Relaxed structures: Fm-3m Ir2P(110) on Pmc21 InGaN2(100) [wurtzite (11-20)]

3 cells of Ir2P(110) on 2 of InGaN2(100), with [001] along [001]; the film is strained by −0.3% and −1.5% in the plane and +0.7% along its normal. The learned potential PET-MAD placed the film on the substrate, for up to three pairs of terminations. DFT then relaxed up to 6 Å on each side of the interface, with the rest of the substrate held and the rest of the film rigid, and the same atoms of each slab alone.

The interface (28 Ga, 28 In, 36 Ir, 56 N and 18 P atoms), relaxed in r2SCAN+rVV10:
166
Lattice="5.4497 0 0 0 11.697 0 0 0 48" pbc="T T F"
N 4.89 1.085 7.225
N 2.165 4.765 7.226
N 4.89 6.934 7.225
N 2.165 10.613 7.226
In 2.839 0.889 7.334
In 0.112 4.96 7.331
In 2.839 6.738 7.334
In 0.112 10.808 7.331
Ga 0.002 1.978 8.843
N 1.946 2.096 8.835
N 4.671 3.754 8.833
Ga 2.727 3.872 8.843
Ga 0.002 7.827 8.843
N 1.946 7.945 8.835
N 4.671 9.603 8.833
Ga 2.727 9.72 8.843
In 2.729 1.014 10.542
N 4.904 1.08 10.542
In 0.004 4.834 10.542
N 2.178 4.769 10.543
In 2.729 6.862 10.542
N 4.904 6.928 10.542
N 2.178 10.617 10.543
In 0.004 10.683 10.542
Ga 0.007 1.987 12.203
N 1.951 2.085 12.203
N 4.676 3.763 12.203
Ga 2.732 3.862 12.203
Ga 0.007 7.835 12.203
N 1.951 7.934 12.203
N 4.676 9.612 12.203
Ga 2.732 9.71 12.203
In 2.726 1.012 13.873
N 4.896 1.078 13.873
In 0.001 4.837 13.873
N 2.172 4.771 13.873
In 2.726 6.86 13.873
N 4.896 6.926 13.873
N 2.172 10.619 13.873
In 0.001 10.685 13.873
Ga 0.007 1.987 15.544
N 1.951 2.085 15.544
N 4.676 3.763 15.544
Ga 2.732 3.862 15.544
Ga 0.007 7.835 15.544
N 1.951 7.934 15.544
N 4.676 9.612 15.544
Ga 2.732 9.71 15.544
In 2.726 1.012 17.214
N 4.896 1.078 17.214
In 0.001 4.837 17.214
N 2.172 4.771 17.214
In 2.726 6.86 17.214
N 4.896 6.926 17.214
N 2.172 10.619 17.214
In 0.001 10.685 17.214
Ga 0.007 1.987 18.885
N 1.951 2.085 18.885
N 4.676 3.763 18.885
Ga 2.732 3.862 18.885
Ga 0.007 7.835 18.885
N 1.951 7.934 18.885
N 4.676 9.612 18.885
Ga 2.732 9.71 18.885
In 2.726 1.012 20.555
N 4.896 1.078 20.555
In 0.001 4.837 20.555
N 2.172 4.771 20.555
In 2.726 6.86 20.555
N 4.896 6.926 20.555
N 2.172 10.619 20.555
In 0.001 10.685 20.555
Ga 0.007 1.987 22.226
N 1.951 2.085 22.226
N 4.676 3.763 22.226
Ga 2.732 3.862 22.226
Ga 0.007 7.835 22.226
N 1.951 7.934 22.226
N 4.676 9.612 22.226
Ga 2.732 9.71 22.226
In 2.726 1.012 23.896
N 4.896 1.078 23.896
In 0.001 4.837 23.896
N 2.172 4.771 23.896
In 2.726 6.86 23.896
N 4.896 6.926 23.896
N 2.172 10.619 23.896
In 0.001 10.685 23.896
Ga 0.017 2.001 25.518
Ga 2.742 3.846 25.536
Ga 0.009 7.854 25.529
N 1.963 2.066 25.605
N 4.692 3.783 25.607
N 1.946 7.938 25.56
N 4.666 9.617 25.571
Ga 2.724 9.707 25.552
N 4.852 1.008 27.108
N 2.151 4.839 27.136
N 4.872 6.955 27.168
N 2.125 10.582 27.211
In 2.71 0.945 27.314
In 0.005 4.899 27.305
In 2.72 6.896 27.262
In 5.425 10.65 27.286
Ga 0.009 2.018 28.578
Ga 2.742 3.873 28.664
N 1.875 2.181 28.823
N 4.599 3.688 28.842
Ga 5.359 7.85 28.818
N 1.915 7.864 28.945
Ga 2.635 9.681 28.903
N 4.561 9.663 28.952
Ir 2.139 6.864 30.838
Ir 4.649 10.675 30.839
Ir 1.994 2.963 30.887
Ir 4.72 2.952 30.897
P 0.538 0.942 31.026
P 0.733 4.918 31.019
Ir 4.902 6.854 31.08
Ir 1.894 10.722 31.062
P 0.652 8.81 31.215
Ir 1.978 1.023 32.936
Ir 4.692 0.988 32.912
P 3.349 2.938 32.886
Ir 4.737 4.849 32.937
Ir 2.019 4.887 32.919
P 3.36 6.797 32.915
P 3.363 10.766 32.924
Ir 2.024 8.744 33.013
Ir 4.703 8.816 33.013
P 0.635 0.995 34.909
Ir 1.998 2.948 34.919
Ir 4.718 2.921 34.917
P 0.633 4.876 34.911
Ir 1.99 6.811 34.941
Ir 4.708 6.824 34.911
P 0.635 8.784 34.948
Ir 2.013 10.742 34.91
Ir 4.731 10.76 34.94
Ir 1.994 0.986 36.899
Ir 4.723 0.986 36.898
P 3.358 2.937 36.886
Ir 1.994 4.885 36.899
Ir 4.723 4.884 36.898
P 3.358 6.836 36.886
Ir 1.994 8.784 36.899
Ir 4.723 8.783 36.898
P 3.358 10.735 36.886
Ir 2 2.934 38.848
Ir 4.717 2.934 38.846
Ir 2 6.833 38.848
Ir 4.717 6.833 38.846
Ir 2 10.732 38.848
Ir 4.717 10.732 38.846
P 0.635 0.986 38.876
P 0.635 4.885 38.876
P 0.635 8.784 38.876
Ir 1.968 0.987 40.781
Ir 4.754 0.986 40.781
P 3.358 2.939 40.809
Ir 1.968 4.886 40.781
Ir 4.754 4.885 40.781
P 3.358 6.838 40.809
Ir 1.968 8.785 40.781
Ir 4.754 8.784 40.781
P 3.358 10.737 40.809

The strained slab of Fm-3m Ir2P(110) alone (36 Ir and 18 P atoms), relaxed in r2SCAN+rVV10:
54
Lattice="5.4497 0 0 0 11.697 0 0 0 23.04" pbc="T T F"
P 0.621 0.985 6.588
Ir 1.999 2.934 6.647
Ir 4.693 2.934 6.647
P 0.621 4.884 6.588
Ir 1.999 6.833 6.647
Ir 4.693 6.833 6.647
P 0.621 8.783 6.588
Ir 1.999 10.732 6.647
Ir 4.693 10.732 6.647
Ir 1.977 0.985 8.568
Ir 4.715 0.985 8.568
P 3.346 2.934 8.571
Ir 1.977 4.884 8.568
Ir 4.715 4.884 8.568
P 3.346 6.833 8.572
Ir 1.977 8.783 8.568
Ir 4.715 8.783 8.568
P 3.346 10.732 8.572
P 0.621 0.985 10.531
Ir 1.985 2.934 10.53
Ir 4.707 2.934 10.53
P 0.621 4.884 10.531
Ir 1.985 6.833 10.53
Ir 4.707 6.833 10.53
P 0.621 8.783 10.531
Ir 1.985 10.732 10.531
Ir 4.707 10.732 10.53
Ir 1.982 0.985 12.504
Ir 4.71 0.985 12.503
P 3.346 2.936 12.491
Ir 1.982 4.884 12.504
Ir 4.71 4.884 12.503
P 3.346 6.835 12.491
Ir 1.982 8.783 12.504
Ir 4.71 8.783 12.503
P 3.346 10.734 12.491
P 0.622 0.985 14.48
Ir 1.988 2.933 14.453
Ir 4.705 2.933 14.451
P 0.622 4.884 14.48
Ir 1.988 6.832 14.453
Ir 4.705 6.832 14.451
P 0.622 8.783 14.48
Ir 1.988 10.731 14.453
Ir 4.705 10.731 14.451
Ir 1.956 0.986 16.386
Ir 4.742 0.985 16.386
P 3.345 2.939 16.414
Ir 1.956 4.885 16.386
Ir 4.742 4.884 16.386
P 3.345 6.838 16.414
Ir 1.956 8.784 16.386
Ir 4.742 8.783 16.386
P 3.345 10.737 16.414

The interface (28 Ga, 28 In, 36 Ir, 56 N and 18 P atoms), relaxed in r2SCAN+rVV10:
166
Lattice="5.4497 0 0 0 11.697 0 0 0 48" pbc="T T F"
N 1.891 2.066 7.129
N 4.616 3.784 7.125
N 1.891 7.915 7.129
N 4.616 9.632 7.125
Ga 0.09 2.215 7.452
Ga 2.816 3.635 7.451
Ga 0.09 8.063 7.452
Ga 2.816 9.484 7.451
In 2.705 0.974 8.764
In 5.43 4.876 8.762
In 2.705 6.823 8.764
In 5.43 10.724 8.762
N 4.872 1.088 8.869
N 2.149 4.763 8.869
N 4.872 6.936 8.869
N 2.149 10.611 8.869
Ga 0.01 2.002 10.542
N 1.956 2.067 10.491
Ga 2.736 3.847 10.541
N 4.682 3.783 10.489
Ga 0.01 7.85 10.542
N 1.956 7.915 10.491
N 4.682 9.631 10.489
Ga 2.736 9.695 10.541
In 2.726 1.012 12.176
N 4.896 1.078 12.176
In 0.001 4.837 12.176
N 2.172 4.771 12.176
In 2.726 6.86 12.176
N 4.896 6.926 12.176
N 2.172 10.619 12.176
In 0.001 10.685 12.176
Ga 0.007 1.987 13.847
N 1.951 2.085 13.847
N 4.676 3.763 13.847
Ga 2.732 3.862 13.847
Ga 0.007 7.835 13.847
N 1.951 7.934 13.847
N 4.676 9.612 13.847
Ga 2.732 9.71 13.847
In 2.726 1.012 15.518
N 4.896 1.078 15.518
In 0.001 4.837 15.518
N 2.172 4.771 15.518
In 2.726 6.86 15.518
N 4.896 6.926 15.518
N 2.172 10.619 15.518
In 0.001 10.685 15.518
Ga 0.007 1.987 17.188
N 1.951 2.085 17.188
N 4.676 3.763 17.188
Ga 2.732 3.862 17.188
Ga 0.007 7.835 17.188
N 1.951 7.934 17.188
N 4.676 9.612 17.188
Ga 2.732 9.71 17.188
In 2.726 1.012 18.859
N 4.896 1.078 18.859
In 0.001 4.837 18.859
N 2.172 4.771 18.859
In 2.726 6.86 18.859
N 4.896 6.926 18.859
N 2.172 10.619 18.859
In 0.001 10.685 18.859
Ga 0.007 1.987 20.529
N 1.951 2.085 20.529
N 4.676 3.763 20.529
Ga 2.732 3.862 20.529
Ga 0.007 7.835 20.529
N 1.951 7.934 20.529
N 4.676 9.612 20.529
Ga 2.732 9.71 20.529
In 2.726 1.012 22.2
N 4.896 1.078 22.2
In 0.001 4.837 22.2
N 2.172 4.771 22.2
In 2.726 6.86 22.2
N 4.896 6.926 22.2
N 2.172 10.619 22.2
In 0.001 10.685 22.2
Ga 0.007 1.987 23.87
N 1.951 2.085 23.87
N 4.676 3.763 23.87
Ga 2.732 3.862 23.87
Ga 0.007 7.835 23.87
N 1.951 7.934 23.87
N 4.676 9.612 23.87
Ga 2.732 9.71 23.87
In 2.736 0.992 25.549
N 4.903 1.063 25.515
N 2.17 4.832 25.503
In 0.003 4.863 25.515
N 4.891 6.942 25.546
N 2.173 10.605 25.549
In 0.012 10.681 25.506
In 2.718 6.925 25.584
N 4.655 3.739 27.145
Ga 2.715 3.891 27.132
Ga 0.041 1.993 27.162
N 1.954 2.132 27.15
Ga 5.428 7.832 27.237
N 4.639 9.583 27.169
N 1.919 7.985 27.292
Ga 2.721 9.774 27.288
In 0.039 10.791 28.623
N 4.901 1.108 28.797
N 2.154 4.657 28.825
In 5.383 4.772 28.821
N 4.794 6.894 28.823
N 2.171 10.953 28.769
In 2.826 1.411 28.949
In 2.65 6.763 28.909
Ir 2.28 3.537 30.735
Ir 4.761 7.72 30.853
Ir 2.168 11.4 30.933
P 0.801 1.78 31.126
Ir 4.869 11.58 31.072
P 0.669 9.584 31.164
Ir 5.068 3.826 31.267
P 0.633 5.88 31.298
Ir 2.018 7.696 31.278
P 3.396 3.715 32.933
Ir 2.108 1.773 32.998
Ir 4.772 9.617 33.029
P 3.447 11.574 33.018
Ir 4.826 1.801 33.075
Ir 2.037 5.619 33.068
Ir 4.719 5.782 33.121
P 3.447 7.713 33.09
Ir 2.054 9.69 33.114
P 0.69 1.821 35.033
Ir 2.053 3.729 35.028
Ir 4.758 3.78 35.015
P 0.701 5.703 35.05
Ir 2.09 7.659 35.014
P 0.703 9.634 35.044
Ir 4.775 11.554 35.028
Ir 4.816 7.696 35.062
Ir 2.054 11.603 35.057
Ir 2.062 1.822 37.013
Ir 4.79 1.822 37.012
P 3.426 3.773 37
Ir 2.062 5.721 37.013
Ir 4.79 5.721 37.012
P 3.426 7.672 37
Ir 2.062 9.62 37.013
Ir 4.79 9.62 37.012
P 3.426 11.571 37
P 0.702 1.822 38.989
Ir 2.068 3.77 38.962
Ir 4.785 3.77 38.96
P 0.702 5.721 38.989
Ir 2.068 7.669 38.962
Ir 4.785 7.669 38.96
P 0.702 9.62 38.989
Ir 2.068 11.568 38.962
Ir 4.785 11.568 38.96
Ir 2.036 1.823 40.895
Ir 4.821 1.822 40.894
P 3.425 3.776 40.923
Ir 2.036 5.722 40.895
Ir 4.821 5.721 40.894
P 3.425 7.675 40.923
Ir 2.036 9.621 40.895
Ir 4.821 9.62 40.894
P 3.425 11.574 40.923
